Relaxed structures: CuTl on amorphous HfO2

The learned potential PET-MAD made the oxide and the electrode by melting and quenching. DFT then relaxed the atoms toward forces of 0.1 eV/Å.

A periodic stack of oxide and electrode (Cu30Hf42O84Tl30), relaxed in r2SCAN:
186
Lattice="10.5 0 0 0 10.5 0 0 0 27.4729" pbc="T T T"
Hf 3.876 5.234 0.016
O 8.863 2.599 0.088
Hf 5.392 10.149 0.271
O 1.226 1.685 0.781
O 6.964 8.711 0.766
Hf 6.89 6.568 0.897
O 0.126 7.272 1.054
O 5.516 5.197 1.421
O 9.003 0.287 1.516
O 3.361 3.774 1.521
O 0.602 4.168 1.495
O 3.102 6.359 1.549
O 4.572 8.971 1.703
O 1.826 9.383 1.666
Hf 10.329 9.172 1.864
O 5.976 0.622 2.049
O 8.505 5.944 2.137
Hf 1.912 2.714 2.424
Hf 10.466 5.769 2.442
Hf 3.055 8.152 2.664
O 6.494 7.178 2.833
Hf 6.775 9.166 2.856
Hf 4.256 4.903 2.978
O 8.831 8.394 3.063
Hf 9.058 1.399 3.283
O 2.916 1.195 3.373
O 1.175 7.095 3.482
Hf 4.912 1.209 3.643
O 0.295 2.511 3.628
O 0.001 10.296 3.599
O 5.257 3.258 3.663
O 7.978 2.9 4.049
O 2.567 4.112 4.013
O 4.117 6.701 3.988
O 7.796 0.104 4.088
Hf 8.062 6.622 4.156
O 5.21 9.763 4.19
O 9.64 5.158 4.252
O 2.443 9.088 4.519
Hf 1.43 0.465 4.963
O 7.232 8.367 5.01
O 6.537 5.561 5.072
Hf 9.114 9.51 5.344
Hf 6.422 3.436 5.435
Hf 9.663 3.429 5.428
O 9.686 7.516 5.423
Hf 1.254 7.652 5.416
O 9.844 1.272 5.485
O 5.724 1.434 5.56
Hf 4.661 6.458 5.866
O 2.413 1.885 5.963
Hf 2.549 3.843 6.029
Hf 6.105 9.752 6.035
O 4.591 4.384 6.245
O 2.623 6.332 6.195
O 0.603 9.518 6.171
O 0.672 4.094 6.491
O 8.049 3.539 6.582
O 5.099 8.18 6.729
O 7.91 10.005 6.856
Tl 8.726 1.373 8.362
Tl 9.141 6.4 9.313
Tl 0.419 9.107 9.304
Tl 4.068 9.162 9.399
Tl 3.595 3.732 9.478
Tl 5.61 1.26 9.655
Tl 2.38 6.546 9.793
Tl 1.533 1.299 10.313
Tl 0.128 3.903 10.477
Tl 6.84 5.425 11.392
Tl 7.76 9.255 11.451
Cu 5.286 3.052 11.736
Cu 4.071 5.222 11.747
Cu 2.376 9.601 11.696
Cu 3.782 1.122 11.857
Cu 4.772 9.164 12.022
Tl 10.389 7.164 12.191
Cu 0.024 9.831 12.211
Cu 6.142 0.693 12.428
Tl 9.143 1.462 12.379
Cu 1.692 5.036 12.402
Cu 2.897 7.389 12.484
Cu 3.147 3.17 13.078
Cu 5.191 7.039 13.142
Cu 1.615 0.978 13.326
Cu 7.309 2.948 13.342
Cu 5.599 4.567 13.727
Tl 9.721 4.248 13.782
Cu 1.578 8.916 13.895
Cu 3.696 10.351 13.901
Cu 5.123 2.095 14.052
Cu 3.416 5.581 14.067
Tl 7.69 7.312 14.052
Cu 5.82 9.207 14.174
Cu 1.193 6.343 14.401
Cu 7.24 0.641 14.591
Cu 1.706 3.947 14.872
Cu 3.597 7.965 14.876
Tl 9.645 9.556 14.928
Cu 3.021 1.831 15.221
Cu 7.59 5.025 15.317
Cu 5.355 6.228 15.491
Cu 4.158 3.909 15.612
Cu 9.659 6.635 15.645
Tl 0.265 1.732 15.708
Cu 5.12 0.476 15.859
Cu 1.163 8 16.097
Tl 6.682 2.787 16.23
Tl 2.695 9.996 16.611
Tl 2.668 5.918 16.866
Tl 5.605 8.544 16.892
Tl 10.279 4.506 17.131
Tl 7.894 0.156 17.311
Tl 3.58 2.513 17.85
Tl 8.277 7.348 17.8
Tl 5.884 5.26 18.063
Tl 0.837 1.067 18.677
Tl 0.567 8.353 18.651
Tl 8.087 2.905 19.148
Tl 3.881 7.842 19.612
O 5.866 1.239 20.133
O 8.485 10.035 20.638
Hf 4.367 2.162 21.036
O 0.201 4.748 20.995
O 5.848 8.645 21.009
O 3.118 3.875 21.188
O 7.753 6.206 21.207
O 4.98 6.192 21.282
Hf 6.684 10.379 21.332
Hf 1.228 3.1 21.353
Hf 10.198 10.125 21.528
O 2.606 1.397 21.618
O 10.329 1.637 21.814
O 1.632 9.424 21.958
Hf 9.349 5.628 22.128
O 5.481 3.472 22.169
Hf 6.409 7.214 22.274
O 9.986 7.93 22.272
O 4.845 0.476 22.503
Hf 4.102 5.073 22.592
O 7.38 1.14 22.844
O 8.786 3.735 22.854
O 2.352 5.921 23.053
Hf 1.404 7.697 23.063
Hf 3.026 10.484 23.064
O 7.118 9.079 23.307
Hf 6.982 3.011 23.365
O 1.134 3.154 23.371
O 9.798 10.373 23.501
O 3.214 8.565 23.724
O 8.075 6.612 23.778
Hf 9.951 1.982 23.892
O 0.037 5.889 23.878
O 5.1 6.583 23.865
Hf 9.035 8.453 24.232
O 3.563 3.899 24.275
Hf 6.716 0.163 24.671
Hf 1.582 4.715 24.701
O 0.632 8.372 24.718
O 5.65 2 24.771
O 2.663 0.832 24.862
O 7.168 4.268 24.913
O 8.183 1.857 25.056
O 10.072 3.676 25.227
Hf 8.898 5.477 25.365
Hf 4.21 7.711 25.36
Hf 3.862 2.424 25.639
O 8.251 9.755 25.589
O 5.318 9.451 25.686
O 0.2 1.303 25.919
O 2.722 6.25 25.896
O 9.248 7.363 25.995
O 2.242 3.54 26.395
O 0.376 5.438 26.501
O 2.561 8.752 26.517
Hf 7.056 3.154 26.568
Hf 0.794 7.477 26.622
O 5.064 3.584 26.836
Hf 1.866 0.129 26.86
O 6.818 0.951 26.923
O 5.199 6.719 26.875
Hf 8.976 0.575 26.951
Hf 0.281 3.263 27.15
O 7.805 5.102 27.115
O 3.776 0.868 27.224
O 0.023 9.574 27.249

A periodic stack of oxide and electrode (Cu30Hf42O84Tl30), relaxed in r2SCAN:
186
Lattice="10.5 0 0 0 10.5 0 0 0 27.1596" pbc="T T T"
O 7.069 8.457 0.163
O 9.655 7.727 0.32
O 5.019 0.911 0.377
Hf 8.014 10.236 0.422
O 7.595 1.655 0.793
O 1.412 5.437 0.877
Hf 2.879 7.155 0.852
O 4.207 8.762 0.98
O 4.28 3.146 1.349
O 9.683 10.089 1.638
O 2.726 0.685 1.719
O 9.897 2.905 1.787
O 4.512 6.318 1.83
O 7.278 6.496 1.807
Hf 5.871 8.039 1.819
Hf 0.686 1.089 1.914
O 6.546 3.744 1.893
O 1.715 8.094 2.088
O 6.957 9.758 2.222
Hf 4.504 1.278 2.335
Hf 10.288 8.116 2.313
Hf 0.599 4.509 2.516
O 9.761 6.1 2.625
Hf 7.973 2.587 2.661
Hf 4.638 4.516 2.757
O 1.403 2.637 3.127
O 2.64 4.938 3.292
O 6.414 1.381 3.609
O 0.888 10.441 3.65
Hf 7.882 6.254 3.73
O 4.125 10.307 3.737
O 8.807 8.262 3.803
O 9 1.188 3.925
O 4.111 2.655 3.926
O 6.264 7.78 3.927
O 8.532 4.145 3.961
Hf 7.675 10.11 4.135
O 5.97 5.048 4.28
O 0.859 7.758 4.32
O 0.652 4.744 4.658
Hf 2.448 9.474 4.712
O 3.466 7.637 4.778
Hf 2.271 3.116 4.851
Hf 2.084 6.17 5.17
Hf 0.011 0.712 5.351
Hf 4.756 0.966 5.419
O 2.486 1.211 5.425
O 8.915 6.295 5.544
Hf 5.212 8.191 5.636
O 6.307 10.024 5.584
Hf 9.32 4.274 5.79
O 9.044 9.877 5.777
O 0.102 2.639 5.939
O 3.304 4.654 5.851
Hf 10.098 8.011 5.854
Hf 5.6 4.569 6.209
O 1.008 9.596 6.165
O 3.91 9.707 6.242
O 5.19 2.567 6.468
O 7.52 4.133 6.595
O 5.548 6.584 6.662
O 0.951 6.712 6.663
Tl 7.534 1.685 8.004
Tl 3.796 5.114 8.867
Tl 1.782 0.425 9.081
Tl 9.245 7.544 9.176
Tl 6.593 9.406 9.62
Tl 4.734 2.075 9.897
Tl 9.618 3.696 9.905
Tl 1.434 6.36 10.198
Tl 6.639 4.931 10.292
Tl 4.385 7.733 10.87
Cu 3.842 10.401 11.09
Tl 7.647 1.565 11.244
Tl 1.861 3.183 11.176
Cu 1.91 8.896 11.229
Tl 9.955 10.085 11.174
Cu 8.836 5.882 11.386
Cu 10.41 7.508 12.16
Cu 1.783 0.609 12.328
Tl 4.273 4.456 12.336
Tl 7.551 8.283 12.33
Cu 10.08 2.029 12.379
Cu 5.817 0.016 12.482
Cu 0.461 5.103 12.65
Cu 2.397 6.964 12.804
Cu 8.72 3.926 12.872
Cu 3.861 1.532 13.028
Cu 6.766 5.383 13.157
Cu 3.635 9.474 13.271
Cu 1.199 9.021 13.508
Cu 8.102 0.229 13.588
Cu 1.472 2.554 13.832
Cu 8.924 6.174 13.847
Tl 6.336 2.641 13.864
Tl 4.957 7.163 14.058
Cu 10.489 0.414 14.208
Cu 9.386 8.64 14.301
Cu 0.599 6.87 14.515
Cu 9.055 2.254 14.73
Cu 10.408 4.2 14.841
Tl 2.54 5.036 14.837
Cu 2.281 0.216 14.906
Cu 2.717 8.117 15.141
Tl 5.713 10.218 15.219
Cu 7.971 4.384 15.306
Tl 3.614 2.339 15.693
Tl 7.327 7.533 15.832
Cu 0.631 9.019 15.922
Cu 0.71 1.974 16.03
Cu 9.553 6.062 16.221
Tl 5.429 4.806 16.253
Cu 7.268 2.135 16.412
Tl 9.009 0.139 16.574
Cu 1.392 6.79 16.765
Tl 3.989 8.282 17.492
Tl 0.998 4.141 17.632
Tl 1.906 0.176 17.896
Tl 8.277 4.074 18.02
Tl 5.359 1.557 18.079
Tl 9.768 7.919 18.257
Tl 6.444 6.424 19.274
O 2.191 2.095 20.547
O 9.245 2.311 20.487
O 7.196 9.954 20.498
Hf 4.013 1.519 20.894
O 6.017 2.248 20.936
O 5.054 7.641 21.026
O 5.324 4.917 21.227
O 0.764 10.332 21.21
Hf 7.765 1.175 21.31
Hf 8.855 4.27 21.282
O 2.484 5.591 21.33
O 7.954 6.064 21.335
O 4.148 10.229 21.508
Hf 0.522 1.8 21.572
O 0.268 4.063 21.588
Hf 5.864 9.294 21.758
O 10.292 7.214 21.933
Hf 4.114 6.282 22.103
Hf 0.657 8.969 22.549
O 7.805 3.16 22.61
Hf 5.757 3.609 22.55
Hf 1.001 5.679 22.582
O 9.282 0.872 22.704
O 4.158 2.294 22.771
O 2.288 7.681 22.849
O 6.69 0.438 22.932
Hf 8.448 7.018 23.043
O 6.739 8.221 23.293
O 1.367 1.965 23.417
O 9.348 5.202 23.438
O 4.186 4.625 23.542
O 9.424 8.782 23.626
O 6.667 5.087 23.94
O 1.775 4.684 24.124
O 4.553 7.086 24.084
Hf 2.99 2.963 24.345
Hf 8.02 0.891 24.403
O 1.183 9.614 24.462
Hf 8.27 4.02 24.844
Hf 2.776 7.904 24.837
O 9.455 2.381 24.926
O 0.756 6.908 24.905
O 6.888 2.424 25.138
O 8.279 7.347 25.241
Hf 0.671 1.273 25.291
Hf 5.083 5.343 25.259
Hf 6.099 8.469 25.257
O 2.892 1.175 25.394
O 4.237 9.252 25.434
Hf 10.152 8.478 25.567
O 6.968 10.229 25.673
O 4.448 3.509 25.84
O 9.432 10.44 25.874
O 1.348 3.132 25.971
Hf 1.012 5.075 26.037
O 3.079 6.2 26.099
O 9.463 5.055 26.26
O 5.867 6.789 26.39
O 6.947 4.578 26.48
O 2.014 8.579 26.664
Hf 3.165 10.424 26.934
Hf 7.945 6.405 27.024
Hf 5.929 2.8 27.137
O 1.097 0.621 27.151

A periodic stack of oxide and electrode (Cu30Hf42O84Tl30), relaxed in r2SCAN:
186
Lattice="10.5 0 0 0 10.5 0 0 0 27.2851" pbc="T T T"
O 6.803 1.194 0.106
O 1.519 1.04 0.217
Hf 3.189 10.385 0.196
Hf 1.361 4.667 0.381
O 8.225 3.307 0.75
Hf 6.421 9.863 0.979
O 10.29 6.114 1.125
O 2.351 6.338 1.26
O 0.199 3.362 1.38
O 7.633 5.779 1.434
O 5.301 3.133 1.489
O 2.996 3.938 1.542
O 4.922 6.457 1.537
Hf 0.091 1.177 1.603
O 7.832 8.29 1.628
O 4.495 0.496 1.708
O 10.324 9.553 1.65
Hf 7.029 2.181 1.894
Hf 1.049 7.946 1.921
O 2.523 9.416 1.913
O 7.847 0.312 2.194
Hf 9.17 4.607 2.157
O 5.596 8.831 2.583
O 1.836 1.451 2.663
Hf 6.615 6.938 2.788
Hf 3.866 2.382 2.902
Hf 3.592 5.688 2.976
O 8.611 2.793 3.206
Hf 8.856 9.441 3.293
O 2.703 7.603 3.433
Hf 3.902 9.431 3.432
O 5.871 1.798 3.591
O 10.179 0.59 3.715
O 10.421 7.89 3.7
O 10.274 5.114 3.787
O 4.463 4.083 3.894
O 7.579 5.305 3.963
O 5.086 6.712 4.163
O 7.849 7.922 4.165
O 3.73 0.77 4.287
Hf 1.553 1.005 4.607
O 2.338 2.934 4.639
O 2.385 5.504 4.711
O 7.878 0.145 4.895
Hf 9.162 6.5 4.94
Hf 8.86 1.885 4.954
O 1.977 9.551 5.023
Hf 1.9 7.505 5.338
O 5.241 9.341 5.267
Hf 5.747 0.914 5.351
Hf 0.762 4.278 5.549
O 0.2 2.177 5.715
O 7.169 2.508 5.855
Hf 3.726 3.922 5.927
Hf 7.126 4.569 5.901
O 9.165 4.401 5.965
Hf 5.421 7.396 6.031
O 0.327 6.485 6.102
O 4.586 2.213 6.344
O 7.483 6.572 6.301
O 5.248 5.203 6.406
O 3.489 7.446 6.464
O 2.076 4.181 7.018
Tl 9.183 9.013 7.768
Tl 4.251 9.759 8.326
Tl 6.893 1.005 8.702
Tl 7.402 4.091 9.128
Tl 9.882 1.634 9.158
Tl 5.95 7.142 9.237
Tl 9.759 6.218 9.596
Tl 2.003 3.773 9.898
Tl 1.92 0.074 10.254
Tl 4.852 2.754 10.51
Tl 2.789 7.411 10.63
Tl 8.344 8.932 10.839
Cu 7.422 5.974 11.139
Cu 9.058 3.87 11.213
Tl 5.206 10.09 11.499
Cu 0.478 2.13 11.595
Cu 4.96 5.858 11.601
Cu 0.529 5.075 11.835
Tl 7.984 1.51 11.917
Cu 10.285 10.364 12.16
Cu 3.052 1.456 12.418
Cu 6.596 4.258 12.574
Tl 0.168 7.699 12.662
Cu 2.727 5.809 12.767
Cu 4.169 3.869 12.901
Cu 3.893 8.052 12.991
Cu 2.06 9.717 12.963
Cu 1.839 3.479 13.137
Cu 8.876 5.462 13.094
Cu 5.505 1.898 13.249
Tl 6.736 7.722 13.261
Cu 9.937 3.236 13.486
Cu 0.946 1.226 13.941
Cu 4.224 10.348 13.971
Cu 4.857 5.944 14.085
Cu 0.731 5.529 14.243
Cu 7.61 2.996 14.331
Tl 9.089 10.063 14.559
Cu 3.293 2.162 14.696
Cu 7.112 5.337 14.824
Cu 2.708 7.005 14.889
Cu 5.326 3.612 15.086
Cu 3.006 4.627 15.069
Cu 4.818 8.253 15.212
Cu 1.029 3.278 15.445
Cu 9.352 4.531 15.441
Tl 6.503 0.785 15.486
Cu 9.413 2.014 15.59
Tl 1.161 8.975 15.616
Tl 8.903 7.197 15.862
Tl 3.702 10.432 16.609
Tl 5.172 5.928 16.901
Tl 1.126 5.641 17.069
Tl 0.953 1.241 17.191
Tl 7.452 3.619 17.185
Tl 6.462 8.79 17.355
Tl 3.486 3.111 17.495
Tl 8.696 0.34 18.361
Tl 3.036 7.856 18.495
Tl 5.786 1.568 18.851
O 4.472 4.648 20.85
O 1.35 6.977 20.797
O 4.37 8.168 20.877
O 1.581 3.299 21.135
O 1.148 10.409 21.076
O 9.677 4.959 21.331
O 6.92 6.475 21.269
O 6.878 3.016 21.524
Hf 1.124 5.146 21.64
O 9.41 8.595 21.717
Hf 4.78 6.377 21.769
Hf 0.897 8.574 21.823
Hf 0.892 1.63 21.967
Hf 7.886 4.798 22.035
O 6.719 10.142 21.996
O 3.973 1.185 22.098
Hf 4.884 3.172 22.128
O 9.457 1.661 22.228
Hf 4.582 9.665 22.193
Hf 7.636 8.168 22.322
Hf 7.531 1.449 22.814
O 3.008 5.891 22.808
O 2.666 9.145 22.986
O 5.755 4.999 23.142
O 5.568 7.867 23.146
O 8.293 6.31 23.497
O 0.747 4.861 23.621
O 5.774 2.05 23.685
O 0.6 7.652 23.725
O 1.706 1.701 23.799
O 3.664 3.421 23.857
O 7.981 3.687 23.911
O 7.713 8.87 24.209
O 4.945 10.143 24.209
Hf 3.852 1.378 24.344
Hf 2.614 4.982 24.557
O 8.104 0.982 24.723
Hf 10.05 6.172 24.738
Hf 6.831 5.1 24.861
Hf 1.97 8.721 24.869
O 0.295 10.143 24.888
Hf 5.783 8.569 25.079
O 3.755 7.631 25.155
O 2.705 0.009 25.451
Hf 8.968 9.825 25.569
Hf 0.818 1.612 25.658
O 10.02 3.064 25.679
O 1.23 5.873 25.931
O 8.592 5.415 26.005
O 6.351 6.766 26.046
O 9.608 7.835 26.024
Hf 8.15 2.523 26.131
O 6.239 3.679 26.105
O 2.169 3.379 26.201
O 3.883 5.288 26.27
O 4.21 1.622 26.397
O 7.317 9.059 26.63
O 9.52 0.902 26.935
Hf 4.406 3.451 27.045
O 2.134 8.453 26.998
O 4.815 9.011 27.085
Hf 3.784 7.124 27.17
Hf 8.129 7.055 27.186

A periodic stack of oxide and electrode (Cu30Hf42O84Tl30), relaxed in r2SCAN:
186
Lattice="10.5 0 0 0 10.5 0 0 0 27.2433" pbc="T T T"
O 9.942 0.199 0.115
O 9.471 8.175 0.119
Hf 3.566 6.894 0.224
O 5.265 0.231 0.254
Hf 3.722 1.723 0.451
O 1.713 1.404 0.623
Hf 7.826 7.008 0.71
O 9.181 2.759 0.848
O 9.561 5.777 0.931
O 1.875 6.164 1.165
O 7.653 9.98 1.212
O 3.656 8.616 1.429
O 5.942 2.659 1.453
O 4.417 5.501 1.492
O 7.213 5.149 1.718
Hf 7.724 1.549 1.78
O 6.122 7.576 1.782
O 1.175 9.386 1.81
Hf 5.525 9.572 1.869
O 3.348 3.169 1.97
Hf 9.673 9.348 2.052
Hf 9.336 4.317 2.246
O 3.859 0.671 2.346
Hf 2.524 4.96 2.635
O 8.625 7.684 2.579
O 0.722 3.671 2.761
O 9.204 0.544 2.976
Hf 5.752 5.795 3.038
O 6.314 0.744 3.128
O 8.139 2.934 3.148
Hf 2.672 9.736 3.184
Hf 4.744 2.452 3.355
O 4.789 9.257 3.813
O 3.866 6.071 3.938
O 1.619 0.695 4.121
O 5.987 3.999 4.126
O 8.98 5.225 4.147
O 1.324 5.712 4.239
O 10.215 8.896 4.151
Hf 1.247 2.593 4.428
O 3.091 3.593 4.38
Hf 8.318 7.586 4.519
O 6.373 6.975 4.589
O 2.553 8.51 4.873
O 7.761 9.435 4.934
Hf 9.339 0.307 5.048
O 9.834 2.326 5.024
Hf 5.973 0.089 5.149
O 4.638 1.504 5.092
Hf 7.831 3.308 5.105
Hf 4.535 7.786 5.38
O 7.534 1.392 5.68
Hf 2.703 5.264 5.695
Hf 10.219 5.244 5.863
Hf 0.768 8.332 5.89
O 9.507 7.174 6.046
O 1.228 3.827 6.14
O 5.308 9.22 6.427
O 10.43 10.008 6.498
O 8.62 4.319 6.582
O 4.088 6.337 6.615
O 1.292 6.444 6.68
Tl 2.831 9.341 8.431
Tl 3.949 1.927 8.686
Tl 6.596 6.542 8.806
Tl 8.268 2.227 9.489
Tl 0.656 0.915 9.677
Tl 5.794 9.727 9.68
Tl 9.405 5.048 10.404
Tl 3.016 6.881 10.359
Tl 5.663 3.865 10.501
Tl 0.452 8.477 10.69
Tl 1.928 3.424 11.022
Cu 6.962 7.839 11.326
Tl 8.431 10.097 11.283
Tl 3.352 0.306 11.475
Cu 6.379 1.479 11.525
Cu 5.21 6.212 11.454
Cu 1.051 6.016 12.119
Cu 7.412 5.6 12.231
Cu 9.176 7.329 12.198
Cu 4.737 8.572 12.171
Cu 4.328 2.591 12.571
Cu 3.302 5.028 12.613
Cu 7.522 3.269 12.849
Tl 9.985 2.166 12.978
Cu 9.537 4.966 13.126
Cu 5.324 0.213 13.272
Cu 2.917 7.323 13.331
Cu 5.498 4.585 13.45
Cu 7.037 8.989 13.502
Tl 1.395 9.733 13.539
Cu 7.708 0.966 13.648
Cu 1.252 3.993 13.599
Cu 5.893 6.928 13.6
Cu 0.35 7.154 14.09
Cu 8.297 6.714 14.384
Cu 5.805 2.342 14.471
Cu 4.492 8.694 14.596
Cu 3.601 3.758 14.698
Cu 2.057 5.689 15.008
Tl 9.252 9.309 14.97
Tl 3.386 0.931 15.165
Cu 4.39 6.182 15.28
Cu 10.197 5.16 15.429
Tl 7.357 4.249 15.494
Cu 2.254 8.032 15.645
Cu 6.588 7.788 15.752
Tl 6.298 0.062 15.953
Tl 1.324 2.903 16.019
Tl 8.981 1.7 16.29
Cu 0.167 7.291 16.563
Cu 8.435 6.304 16.743
Tl 4.429 3.622 17.366
Tl 4.291 8.447 17.37
Tl 1.361 9.844 17.513
Tl 2.371 5.92 17.713
Tl 6.194 6.168 18.196
Tl 8.791 8.462 18.217
Tl 9.965 4.725 18.436
Tl 1.498 2.269 18.944
Tl 6.851 0.31 19.231
O 9.354 1.167 20.247
O 0.751 8.636 20.321
O 8.327 4.192 20.551
Hf 0.4 10.483 20.814
O 3.571 4.116 21.166
O 1.944 5.954 21.257
O 4.016 8.082 21.263
O 4.171 0.73 21.385
O 5.991 5.778 21.352
Hf 8.518 2.482 21.497
O 8.798 7.308 21.543
O 6.671 9.465 21.5
Hf 4.092 6.144 21.599
Hf 0.404 7.188 21.675
O 6.486 2.517 21.933
Hf 1.499 3.996 21.935
Hf 4.529 2.594 22.026
Hf 7.862 5.516 21.982
O 9.553 9.783 22.119
Hf 4.811 9.576 22.204
O 10.186 5.28 22.337
O 10.377 2.696 22.423
O 1.263 0.412 22.63
Hf 7.924 8.709 22.802
O 2.704 2.555 22.966
O 8.147 1.255 23.214
O 1.13 7.84 23.335
O 8.106 4.007 23.421
O 4.037 6.402 23.62
O 7.347 6.807 23.602
Hf 9.999 0.628 23.713
O 5.002 3.655 23.847
O 1.592 4.581 23.843
O 6.017 8.916 23.948
O 3.429 9.478 23.883
O 4.88 1.077 24.095
Hf 2.607 0.944 24.18
Hf 6.744 2.362 24.244
Hf 10.031 4.376 24.28
Hf 2.654 7.664 24.504
O 8.995 9.471 24.527
O 9.79 2.34 25.003
Hf 3.375 4.2 25.002
O 9.88 6.182 25.077
Hf 6.045 6.951 25.1
O 0.884 0.297 25.23
O 2.255 2.534 25.521
Hf 5.172 10.046 25.507
O 7.008 0.596 25.588
O 2.432 5.962 25.845
O 4.365 8.078 25.903
O 7.073 3.238 25.97
O 4.819 5.57 26.1
O 3.242 0.177 26.19
O 0.402 4.286 26.431
O 7.203 5.885 26.431
O 1.67 8.132 26.353
O 6.883 8.385 26.414
Hf 8.334 9.792 26.351
O 4.38 3.231 26.593
Hf 0.261 2.366 26.732
Hf 0.398 6.343 26.726
Hf 1.44 10.009 27.049
Hf 6.064 4.26 27.226

A periodic stack of oxide and electrode (Cu30Hf42O84Tl30), relaxed in r2SCAN:
186
Lattice="10.5 0 0 0 10.5 0 0 0 27.5618" pbc="T T T"
Hf 6.449 3.821 0.072
Hf 1.64 1.258 0.243
O 8.341 5.08 0.53
Hf 0.371 8.446 0.585
Hf 8.281 1.021 0.742
O 10.187 1.912 0.74
O 6.299 1.934 1.092
O 1.73 9.931 1.145
O 0.401 4.494 1.339
O 9.496 9.76 1.304
O 1.949 7.509 1.568
O 7.334 7.171 1.665
O 2.856 5.158 1.795
O 4.448 9.446 1.771
O 7.163 10.046 1.899
O 6.168 4.522 1.986
O 10.04 7.228 2.036
O 1.824 2.102 2.164
O 8.369 2.89 2.232
Hf 7.995 5.304 2.573
Hf 10.379 2.967 2.666
Hf 1.235 5.897 2.686
Hf 8.496 8.529 2.743
Hf 2.732 8.958 2.789
O 4.536 1.278 3.12
Hf 6.155 2.764 3.053
Hf 5.742 10.158 3.299
O 9.871 4.875 3.55
O 1.949 0.002 3.864
Hf 2.821 2.085 3.868
O 8.253 6.718 3.998
O 1.62 3.857 4.07
O 1.918 7.415 4.12
O 6.925 1.258 4.204
O 9.886 1.793 4.23
O 4.338 8.929 4.231
O 4.552 3.405 4.3
O 9.571 9.333 4.303
O 7.428 4.059 4.384
O 6.968 8.883 4.379
Hf 0.362 0.231 5.157
Hf 9.087 5.561 5.444
Hf 8.147 2.27 5.579
O 1.741 1.818 5.677
O 5.71 6.023 5.771
Hf 5.219 7.923 5.781
O 0.618 5.758 5.921
Hf 5.12 4.177 6.027
Hf 8.257 9.036 6.009
Hf 1.306 3.786 6.12
Hf 1.653 7.521 6.115
O 9.559 3.67 6.219
O 8.926 0.48 6.338
O 0.81 9.235 6.421
O 8.923 7.239 6.513
O 6.551 2.894 6.626
O 3.175 4.233 6.57
O 3.489 7.715 6.684
O 6.481 8.885 6.924
Tl 4.635 1.285 8.301
Tl 7.393 6.396 9.261
Tl 2.404 9.654 9.331
Tl 0.851 3.308 9.431
Tl 4.572 4.326 9.447
Tl 9.725 8.611 9.412
Tl 1.699 6.437 9.614
Tl 7.616 1.675 9.716
Tl 5.543 9.924 10.695
Tl 10.364 0.654 11.061
Tl 4.79 6.932 11.054
Tl 3.178 1.845 11.247
Cu 2.775 4.593 11.447
Tl 8.657 3.933 11.833
Cu 0.786 8.39 11.82
Cu 0.468 5.52 11.928
Cu 3.098 9.273 11.88
Tl 8.819 7.315 12.09
Cu 0.835 3.012 12.165
Cu 2.487 6.839 12.538
Cu 6.714 5.676 12.603
Tl 5.533 2.969 12.732
Tl 7.626 0.459 12.786
Cu 6.431 8.348 12.762
Cu 1.743 0.429 13.081
Cu 4.444 0.321 13.27
Cu 4.41 5.495 13.392
Cu 9.972 9.519 13.575
Cu 2.082 4.72 13.741
Cu 10.089 1.488 13.822
Cu 4.194 8.312 13.834
Cu 0.247 6.819 14.004
Cu 1.844 8.71 14.01
Cu 10.252 4.243 14.057
Cu 8.45 5.809 14.447
Cu 8.027 8.282 14.629
Cu 5.988 6.91 14.698
Cu 6.411 4.518 14.77
Cu 5.971 9.556 14.867
Tl 1.758 2.444 15.005
Cu 2.85 6.636 14.976
Cu 5.817 1.432 15.123
Cu 8.443 0.155 15.326
Tl 8.345 2.885 15.27
Cu 3.504 10.278 15.4
Cu 0.905 10.473 15.437
Tl 4.104 4.445 16.001
Tl 9.991 8.369 16.35
Cu 2.074 8.441 16.375
Tl 0.887 5.528 16.493
Cu 3.889 1.867 16.605
Tl 7.559 6.376 16.946
Tl 4.5 7.699 16.953
Tl 6.932 9.608 17.469
Tl 9.813 0.847 17.659
Tl 6.345 2.432 17.671
Tl 2.567 10.433 18.068
Tl 1.939 3.059 18.287
Tl 9.204 4.125 18.343
Tl 4.729 5.314 19.426
O 7.391 5.222 20.266
O 2.93 1.976 20.927
O 0.764 6.238 21.003
Hf 7.446 6.964 21.216
O 5.465 7.172 21.221
O 9.699 3.805 21.328
O 9.105 8.158 21.292
Hf 2.279 0.154 21.356
O 7.843 1.534 21.413
O 0.288 10.089 21.4
O 2.564 8.581 21.463
Hf 7.764 3.622 21.582
O 4.364 10.339 21.58
O 5.631 2.969 21.677
O 6.851 9.534 21.709
Hf 0.605 8.011 21.762
Hf 0.843 4.577 22.044
Hf 6.025 0.908 22.203
O 3.017 4.871 22.16
Hf 8.768 10.161 22.236
Hf 4.542 8.483 22.309
Hf 3.705 2.973 22.426
O 7.739 5.842 22.756
O 1.516 2.792 22.88
O 2.091 0.131 23.428
O 9.64 1.058 23.616
O 7.87 3.475 23.585
O 4.609 1.57 23.651
O 7.189 0.62 23.831
O 0.948 5.484 23.843
O 0.69 8.071 23.769
O 3.343 7.657 23.92
O 8.723 9.036 23.875
Hf 3.07 5.529 24.124
O 5.149 5.805 24.061
O 5.516 8.889 24.071
Hf 0.818 1.638 24.317
Hf 7.058 5.191 24.54
O 3.402 3.596 24.563
Hf 2.101 9.159 24.91
Hf 8.193 2.031 25.028
O 7.144 7.268 25.127
Hf 7.269 9.447 25.11
Hf 10.404 6.765 25.286
O 10.071 2.837 25.368
O 6.331 3.26 25.467
Hf 4.998 7.377 25.489
Hf 4.59 2.221 25.621
O 8.858 5.378 25.617
O 1.266 0.356 25.91
O 5.805 0.587 26.029
O 3.419 6.09 26.097
O 3.719 8.965 26.187
O 1.172 8.081 26.276
O 8.335 0.307 26.371
O 0.797 5.531 26.573
O 6.134 5.644 26.62
O 9.307 7.818 26.77
O 1.633 3.118 26.948
O 6.196 8.536 26.924
O 8.165 2.791 27.007
O 3.57 1.129 27.138
Hf 10.009 3.983 27.083
O 4.419 3.631 27.238
Hf 7.628 6.878 27.253
Hf 4.816 10.045 27.42
Hf 2.713 4.744 27.469
